Relaxed structures from a DFT study of Zn on Ga's site at the As core of the 90° Shockley partial in GaAs (F-43m)

They can include metastable forms and reference structures, such as a clean host or a free molecule. Learned potentials proposed many of the starting structures, and made any amorphous part.

The defect in the dipole's cell (As288Ga287Zn, charge -1), relaxed in r2SCAN:
576
Lattice="19.6274 -19.6999 0.0151 21.968 19.6999 -0.0305 0 0 16.0337" pbc="T T T"
Ga 22.72 -15.996 0.009
As 15.679 -13.529 0.009
As 22.623 -13.539 0.006
Ga 17.999 -12.709 0.009
As 10.982 -10.245 0.018
As 17.969 -10.248 0.007
Ga 20.289 -9.433 0.005
As 20.324 -6.975 0.006
As 27.204 -6.989 0.001
Ga 22.641 -6.152 0.003
Ga 29.508 -6.189 0.021
Ga 8.595 -6.112 0.016
As 36.221 -3.795 -0.01
As 8.501 -3.656 0.015
As 22.762 -3.693 0
As 29.571 -3.739 0.021
Ga 3.807 -2.864 0.013
Ga 18.191 -2.867 0
Ga 25.082 -2.863 -0.003
As 18.534 -0.423 0
Ga 1.101 0.416 0.021
As 35.44 2.833 0.009
As 21.147 2.869 -0.003
As 14.361 3.001 -0.01
Ga 16.644 3.75 0
Ga 23.481 3.703 -0.004
Ga 37.747 3.711 -0.015
As 30.604 6.111 0.025
As 16.713 6.185 0.006
As 23.588 6.16 -0.002
Ga 19.007 6.99 -0.001
Ga 25.92 6.972 0.003
Ga 32.939 6.965 -0.001
As 12.133 9.411 -0.011
As 19.025 9.436 0.003
As 25.95 9.436 -0.002
Ga 14.428 10.211 0.029
Ga 21.322 10.264 -0.006
Ga 28.275 10.263 0.009
As 21.28 12.719 -0.01
As 28.246 12.728 -0.008
Ga 16.683 13.466 -0.009
Ga 23.582 13.544 -0.013
As 23.471 15.999 -0.023
Ga 18.841 16.801 -0.021
As 3.444 -0.414 0.077
Ga 7.907 0.399 0.057
Ga 30.618 3.622 0.11
As 14.399 12.649 0.075
Ga 31.882 -2.974 0.214
Ga 13.889 0.619 0.269
As 32.396 -0.6 0.746
Ga 11.644 0.61 1.301
As 34.712 -0.621 1.718
Ga 12.178 -6.045 1.942
As 12.241 -3.564 1.85
Ga 24.33 0.421 1.935
As 10.971 2.932 1.894
Ga 8.704 7.012 1.945
As 16.977 -16.815 2.009
Ga 19.28 -15.986 2.014
As 19.168 -13.533 2.011
As 26.046 -13.506 1.988
Ga 14.472 -12.733 2.014
Ga 21.473 -12.716 2.008
As 14.47 -10.252 2.008
As 21.438 -10.261 2.006
As 28.306 -10.257 1.989
Ga 30.615 -9.503 2.002
Ga 9.818 -9.384 2.028
Ga 16.803 -9.427 2.013
Ga 23.74 -9.434 2.007
As 30.604 -7.077 2.011
As 16.842 -6.96 2.018
As 23.766 -6.984 2.006
As 9.829 -6.892 2.015
Ga 26.071 -6.176 2.002
Ga 19.178 -6.15 2.012
As 5.023 -3.667 2.025
As 19.306 -3.69 2.017
As 26.162 -3.726 1.998
Ga 35.09 -3.033 2.008
Ga 21.644 -2.858 2.002
Ga 28.455 -2.911 2.01
Ga 14.685 -2.806 1.978
As 28.828 -0.495 1.955
As 21.972 -0.41 1.985
Ga 17.503 0.411 2.032
Ga 39.262 0.43 1.971
As 4.237 2.873 1.998
As 17.72 2.868 2.004
As 24.647 2.869 1.988
Ga 34.12 3.593 2.007
Ga 20.025 3.696 2.004
Ga 27.028 3.66 1.999
Ga 6.491 3.754 1.959
Ga 13.214 3.82 1.968
As 27.096 6.135 2
As 34.112 6.093 1.992
As 13.272 6.239 2.002
As 20.132 6.152 2.003
Ga 29.445 6.945 2.039
Ga 15.576 6.985 2.01
Ga 22.441 6.985 2.003
As 15.581 9.42 2.026
As 22.474 9.444 2.001
As 29.465 9.435 2.012
Ga 17.871 10.241 2.008
Ga 24.789 10.27 2
As 17.829 12.688 2.007
As 24.761 12.732 1.995
Ga 20.113 13.525 1.995
Ga 27.078 13.572 2
As 20 15.978 1.983
Ga 22.279 16.817 1.979
As 21.951 19.274 1.984
Ga 32.883 -6.278 2.12
Ga 7.343 -2.789 2.062
As 15.212 -0.397 2.059
Ga 4.645 0.424 2.064
As 31.743 2.762 2.123
As 7.029 -0.336 2.201
As 32.833 -3.851 2.253
Zn 31.037 0.424 2.494
As 11.755 -0.359 3.632
Ga 11.191 -2.747 3.912
As 38.059 -0.426 3.912
Ga 27.658 0.384 3.877
Ga 35.661 0.41 3.854
Ga 9.859 3.802 3.923
As 9.847 6.233 3.941
As 20.437 -16.824 4.016
Ga 22.729 -15.995 4.019
As 15.674 -13.542 4.012
As 22.617 -13.544 4.013
Ga 17.995 -12.719 4.013
Ga 24.909 -12.722 4.007
As 10.983 -10.255 4.025
As 17.97 -10.259 4.012
As 24.865 -10.276 4.008
Ga 27.16 -9.476 3.998
Ga 13.304 -9.382 4.003
Ga 20.289 -9.441 4.011
As 20.327 -6.984 4.01
As 27.159 -7.044 4.006
As 13.324 -6.893 3.982
Ga 29.467 -6.322 4.013
Ga 22.64 -6.154 4.007
Ga 15.681 -6.106 4.02
Ga 8.673 -5.997 4.026
As 29.452 -3.912 3.998
As 36.23 -3.767 4.029
As 22.759 -3.7 4.004
As 15.778 -3.64 4.029
As 8.698 -3.489 4.03
Ga 3.781 -2.876 4.017
Ga 25.075 -2.875 3.996
Ga 18.161 -2.848 4.018
As 3.44 -0.421 4.016
As 25.347 -0.425 3.976
Ga 1.121 0.421 3.993
Ga 14.055 0.397 4.046
Ga 20.875 0.419 4.023
As 28.171 2.815 4.019
As 14.287 2.87 3.956
As 21.161 2.87 4.004
As 35.405 2.86 3.983
As 7.574 2.999 3.988
Ga 16.583 3.683 4.002
Ga 23.496 3.698 3.995
Ga 37.74 3.696 3.974
As 16.683 6.138 4.012
As 23.602 6.162 4
Ga 12.137 7.019 4.003
Ga 18.984 6.96 4.006
Ga 25.935 6.984 4
Ga 32.94 6.95 4.003
As 12.129 9.445 4.01
As 19.012 9.412 4.007
As 25.973 9.456 4
Ga 14.438 10.199 4.038
Ga 21.309 10.25 4.005
Ga 28.303 10.303 4.008
As 21.27 12.706 3.999
As 28.306 12.789 3.998
Ga 16.684 13.485 4.019
Ga 23.571 13.532 3.995
As 23.453 15.987 3.985
Ga 18.841 16.823 3.978
As 18.525 -0.405 4.076
Ga 30.603 3.606 4.098
As 30.6 6.1 4.072
As 14.418 12.626 4.077
Ga 31.649 -3.002 4.269
Ga 8.069 0.609 4.288
As 31.123 -0.614 4.785
Ga 10.308 0.601 5.325
As 28.832 -0.629 5.769
As 34.762 -0.479 5.92
Ga 39.24 0.418 5.921
As 10.941 2.923 5.904
As 16.955 -16.824 6.011
Ga 19.266 -15.998 6.017
As 19.159 -13.541 6.02
As 26.044 -13.504 6.025
Ga 14.504 -12.703 6.015
Ga 21.467 -12.724 6.019
As 21.43 -10.268 6.018
As 28.309 -10.26 6.002
As 14.483 -10.233 6.004
Ga 30.61 -9.481 6.031
Ga 9.818 -9.389 6.028
Ga 16.814 -9.423 6.014
Ga 23.732 -9.444 6.01
As 30.603 -7.053 6.039
As 16.853 -6.963 6.009
As 23.754 -6.996 6.014
As 9.827 -6.897 6.028
Ga 19.187 -6.152 6.013
Ga 26.058 -6.204 6.011
Ga 12.174 -6.048 6.007
As 26.122 -3.76 6.013
As 4.997 -3.698 6.013
As 19.316 -3.697 6.009
As 12.228 -3.561 6.005
Ga 28.421 -3.029 5.988
Ga 21.653 -2.864 6.01
Ga 35.07 -2.94 6.016
Ga 7.304 -2.809 6.012
As 21.989 -0.418 6.019
Ga 24.31 0.434 5.998
As 4.233 2.877 6.011
As 17.699 2.864 6.012
As 24.631 2.88 6.008
Ga 13.233 3.713 5.97
Ga 20.018 3.685 6.004
Ga 26.995 3.688 5.99
Ga 34.229 3.682 6.031
Ga 6.498 3.756 6.017
As 20.127 6.145 6.009
As 13.258 6.162 5.991
As 27.084 6.154 6.012
As 34.153 6.15 6.006
Ga 8.709 7.002 5.963
Ga 15.556 6.959 6.017
Ga 22.44 6.973 6.003
Ga 29.427 6.975 6.044
As 15.574 9.401 6.038
As 22.471 9.432 6.006
As 29.458 9.454 6.022
Ga 17.868 10.221 6.011
Ga 24.786 10.255 6.003
As 17.837 12.666 6.009
As 24.751 12.715 5.998
Ga 20.113 13.53 6
Ga 27.066 13.548 5.996
As 20.001 15.988 5.985
Ga 22.282 16.826 5.988
As 21.969 19.286 5.962
Ga 32.899 -6.289 6.095
Ga 14.64 -2.778 6.056
As 6.748 -0.399 6.093
Ga 4.467 0.414 6.053
Ga 17.326 0.419 6.072
As 31.909 2.813 6.147
As 32.862 -3.861 6.174
As 14.932 -0.329 6.197
Ga 32.521 0.414 6.468
As 10.197 -0.385 7.635
Ga 10.813 -2.772 7.912
As 25.506 -0.421 7.943
Ga 27.905 0.407 7.893
Ga 35.921 0.387 7.872
Ga 9.873 3.771 7.925
As 20.429 -16.825 8.024
Ga 22.72 -15.996 8.025
As 15.677 -13.531 8.024
As 22.623 -13.539 8.023
Ga 17.998 -12.71 8.026
Ga 24.905 -12.679 8.016
As 10.98 -10.251 8.036
As 17.968 -10.249 8.024
As 24.879 -10.236 8.016
Ga 13.313 -9.414 8.013
Ga 20.288 -9.434 8.022
Ga 27.183 -9.436 8.006
As 20.324 -6.975 8.023
As 27.202 -6.989 8.017
As 13.354 -6.941 7.989
Ga 22.642 -6.152 8.02
Ga 29.507 -6.198 8.037
Ga 8.594 -6.113 8.033
Ga 15.703 -6.138 8.016
As 36.224 -3.795 8.002
As 8.501 -3.656 8.032
As 15.831 -3.682 8.011
As 22.763 -3.692 8.02
As 29.563 -3.743 8.031
Ga 3.807 -2.864 8.029
Ga 18.191 -2.867 8.018
Ga 25.084 -2.863 8.011
As 18.535 -0.423 8.018
As 38.221 -0.437 7.962
Ga 1.102 0.416 8.034
Ga 20.857 0.42 8.002
As 35.443 2.825 8.016
As 7.629 2.88 7.998
As 21.148 2.87 8.013
As 28.191 2.851 7.982
As 14.361 3 8.007
Ga 16.644 3.75 8.016
Ga 23.482 3.704 8.009
Ga 37.753 3.709 8.002
As 30.603 6.104 8.045
As 9.841 6.205 7.961
As 16.713 6.185 8.022
As 23.587 6.16 8.014
Ga 12.14 6.98 7.993
Ga 19.007 6.989 8.015
Ga 25.919 6.971 8.016
Ga 32.939 6.957 8.012
As 12.134 9.41 8.004
As 19.025 9.436 8.019
As 25.95 9.435 8.014
Ga 14.431 10.204 8.044
Ga 21.322 10.263 8.01
Ga 28.274 10.263 8.026
As 21.28 12.719 8.005
As 28.245 12.728 8.01
Ga 16.685 13.464 8.007
Ga 23.582 13.543 8.003
As 23.471 15.999 7.992
Ga 18.844 16.798 7.994
As 3.444 -0.414 8.092
Ga 7.907 0.399 8.073
Ga 30.594 3.614 8.093
As 14.403 12.64 8.087
Ga 31.876 -3.017 8.235
Ga 13.888 0.619 8.285
As 32.435 -0.629 8.755
Ga 11.644 0.609 9.317
As 34.73 -0.619 9.76
As 12.24 -3.565 9.867
As 10.971 2.931 9.911
As 16.981 -16.816 10.025
Ga 19.284 -15.985 10.03
As 19.169 -13.532 10.027
As 26.046 -13.506 10.004
Ga 14.469 -12.745 10.031
Ga 21.475 -12.714 10.025
As 14.465 -10.261 10.024
As 21.44 -10.259 10.023
As 28.307 -10.258 10.006
Ga 30.617 -9.508 10.019
Ga 9.817 -9.387 10.045
Ga 16.8 -9.432 10.03
Ga 23.742 -9.432 10.024
As 30.606 -7.082 10.027
As 16.84 -6.964 10.035
As 23.77 -6.98 10.023
As 9.828 -6.894 10.032
Ga 19.177 -6.152 10.029
Ga 26.076 -6.173 10.019
Ga 12.177 -6.047 9.959
As 5.022 -3.667 10.041
As 19.306 -3.691 10.034
As 26.168 -3.717 10.017
Ga 35.105 -3.039 10.026
Ga 21.644 -2.858 10.02
Ga 28.474 -2.932 10.033
Ga 14.684 -2.807 9.995
As 28.791 -0.475 9.969
As 21.973 -0.41 10.003
Ga 17.501 0.411 10.048
Ga 24.331 0.424 9.951
Ga 39.27 0.43 9.983
As 4.237 2.873 10.014
As 17.72 2.869 10.021
As 24.643 2.871 10.005
Ga 34.153 3.569 10.023
Ga 20.025 3.697 10.02
Ga 27.02 3.665 10.014
Ga 6.492 3.754 9.976
Ga 13.213 3.819 9.985
As 27.093 6.136 10.017
As 34.1 6.073 10.009
As 13.272 6.238 10.018
As 20.132 6.153 10.02
Ga 8.704 7.011 9.961
Ga 15.577 6.983 10.027
Ga 22.441 6.985 10.019
As 15.583 9.417 10.043
As 22.474 9.444 10.017
As 29.464 9.432 10.03
Ga 17.872 10.239 10.025
Ga 24.789 10.269 10.017
As 17.831 12.686 10.023
As 24.76 12.731 10.011
Ga 20.115 13.523 10.012
Ga 27.078 13.572 10.016
As 20.003 15.976 9.998
Ga 22.282 16.816 9.995
As 21.956 19.273 9.998
Ga 32.892 -6.303 10.135
Ga 7.343 -2.789 10.079
As 15.211 -0.398 10.076
Ga 4.646 0.424 10.08
Ga 29.441 6.942 10.056
As 7.029 -0.336 10.218
As 31.708 2.77 10.154
As 32.854 -3.874 10.261
Ga 31.037 0.391 10.483
As 11.755 -0.359 11.648
Ga 11.191 -2.747 11.928
As 38.079 -0.429 11.928
Ga 27.654 0.4 11.931
Ga 35.695 0.413 11.893
Ga 9.858 3.801 11.94
As 20.438 -16.823 12.033
Ga 22.73 -15.995 12.036
As 15.675 -13.542 12.03
As 22.618 -13.544 12.03
Ga 17.997 -12.718 12.03
Ga 24.91 -12.721 12.024
As 10.981 -10.26 12.042
As 17.971 -10.259 12.029
As 24.866 -10.275 12.025
Ga 27.161 -9.477 12.015
Ga 13.303 -9.386 12.021
Ga 20.29 -9.44 12.027
As 20.328 -6.983 12.027
As 27.159 -7.044 12.024
As 13.323 -6.896 11.998
Ga 29.469 -6.332 12.031
Ga 22.642 -6.153 12.025
Ga 15.68 -6.107 12.037
Ga 8.672 -5.997 12.042
As 29.46 -3.918 12.023
As 36.237 -3.771 12.05
As 22.762 -3.698 12.021
As 15.777 -3.641 12.046
As 8.698 -3.49 12.046
Ga 3.781 -2.876 12.034
Ga 25.079 -2.875 12.019
Ga 18.16 -2.848 12.034
As 3.442 -0.421 12.032
As 25.35 -0.422 11.993
Ga 1.124 0.421 12.009
Ga 20.872 0.42 12.04
As 28.155 2.826 12.045
As 14.287 2.87 11.973
As 21.16 2.871 12.021
As 35.416 2.856 12.011
As 7.574 2.999 12.005
Ga 16.583 3.683 12.019
Ga 23.495 3.7 12.015
Ga 37.751 3.698 11.992
As 16.683 6.138 12.03
As 9.847 6.233 11.958
As 23.6 6.163 12.018
Ga 32.941 6.944 12.025
Ga 12.138 7.017 12.02
Ga 18.984 6.959 12.023
Ga 25.933 6.983 12.02
As 12.13 9.443 12.028
As 19.012 9.412 12.024
As 25.972 9.456 12.017
Ga 21.31 10.249 12.022
Ga 28.302 10.304 12.025
As 21.271 12.705 12.016
As 28.305 12.789 12.014
Ga 16.688 13.48 12.036
Ga 23.572 13.532 12.012
As 23.453 15.986 12.002
Ga 18.849 16.818 11.996
As 18.523 -0.406 12.092
Ga 14.054 0.397 12.063
As 30.598 6.096 12.089
Ga 14.44 10.193 12.056
As 14.423 12.62 12.098
Ga 30.581 3.605 12.159
Ga 31.67 -3.042 12.267
Ga 8.069 0.609 12.305
As 31.157 -0.639 12.798
Ga 10.308 0.6 13.342
As 28.854 -0.62 13.794
As 34.78 -0.481 13.934
Ga 39.25 0.42 13.943
As 10.941 2.923 13.921
As 16.957 -16.823 14.032
Ga 19.269 -15.997 14.035
As 19.16 -13.54 14.037
As 26.044 -13.504 14.042
Ga 14.505 -12.702 14.035
Ga 21.468 -12.723 14.036
As 21.431 -10.267 14.034
As 28.309 -10.26 14.019
As 14.484 -10.233 14.021
Ga 30.611 -9.481 14.048
Ga 9.818 -9.388 14.045
Ga 16.815 -9.423 14.031
Ga 23.733 -9.443 14.027
As 16.854 -6.963 14.026
As 23.756 -6.993 14.031
As 9.827 -6.897 14.043
Ga 19.187 -6.151 14.029
Ga 26.062 -6.2 14.031
Ga 12.174 -6.048 14.023
As 26.13 -3.755 14.031
As 4.997 -3.697 14.03
As 19.316 -3.696 14.025
As 12.227 -3.561 14.021
Ga 28.433 -3.026 14.014
Ga 21.652 -2.864 14.026
Ga 35.075 -2.942 14.034
Ga 7.304 -2.809 14.029
As 21.986 -0.418 14.033
Ga 24.306 0.435 14.018
As 4.233 2.877 14.029
As 17.699 2.864 14.029
As 24.629 2.88 14.027
Ga 13.233 3.713 13.987
Ga 20.018 3.685 14.022
Ga 26.992 3.688 14.032
Ga 6.498 3.756 14.034
As 20.127 6.145 14.027
As 13.258 6.162 14.008
As 27.084 6.155 14.032
As 34.153 6.151 14.027
Ga 8.709 7.002 13.98
Ga 15.556 6.959 14.036
Ga 22.439 6.973 14.022
As 22.471 9.433 14.023
As 29.457 9.454 14.036
Ga 17.869 10.22 14.029
Ga 24.786 10.256 14.021
As 17.838 12.665 14.028
As 24.751 12.716 14.015
Ga 20.114 13.529 14.019
Ga 27.066 13.549 14.012
As 20.003 15.987 14.006
Ga 22.284 16.826 14.006
As 21.975 19.286 13.979
As 30.604 -7.054 14.059
Ga 32.899 -6.288 14.111
Ga 14.64 -2.778 14.072
As 6.748 -0.399 14.11
Ga 4.467 0.414 14.071
Ga 17.325 0.42 14.088
Ga 34.23 3.683 14.056
Ga 29.426 6.976 14.066
As 15.574 9.401 14.059
As 32.865 -3.86 14.195
As 14.931 -0.329 14.214
As 31.91 2.811 14.173
Ga 32.554 0.418 14.508
As 10.198 -0.385 15.652
Ga 10.813 -2.772 15.928
Ga 35.926 0.394 15.893
Ga 9.873 3.771 15.941
As 20.428 -16.825 16.042
Ga 24.905 -12.679 16.033
As 24.879 -10.236 16.033
Ga 13.314 -9.41 16.03
Ga 27.184 -9.434 16.023
As 13.355 -6.937 16.005
Ga 15.703 -6.136 16.033
As 15.831 -3.681 16.028
As 25.501 -0.423 15.955
As 38.224 -0.434 15.977
Ga 20.856 0.42 16.018
Ga 27.903 0.398 15.96
As 28.206 2.845 16.007
As 7.63 2.88 16.015
As 9.842 6.205 15.978
Ga 12.139 6.981 16.01
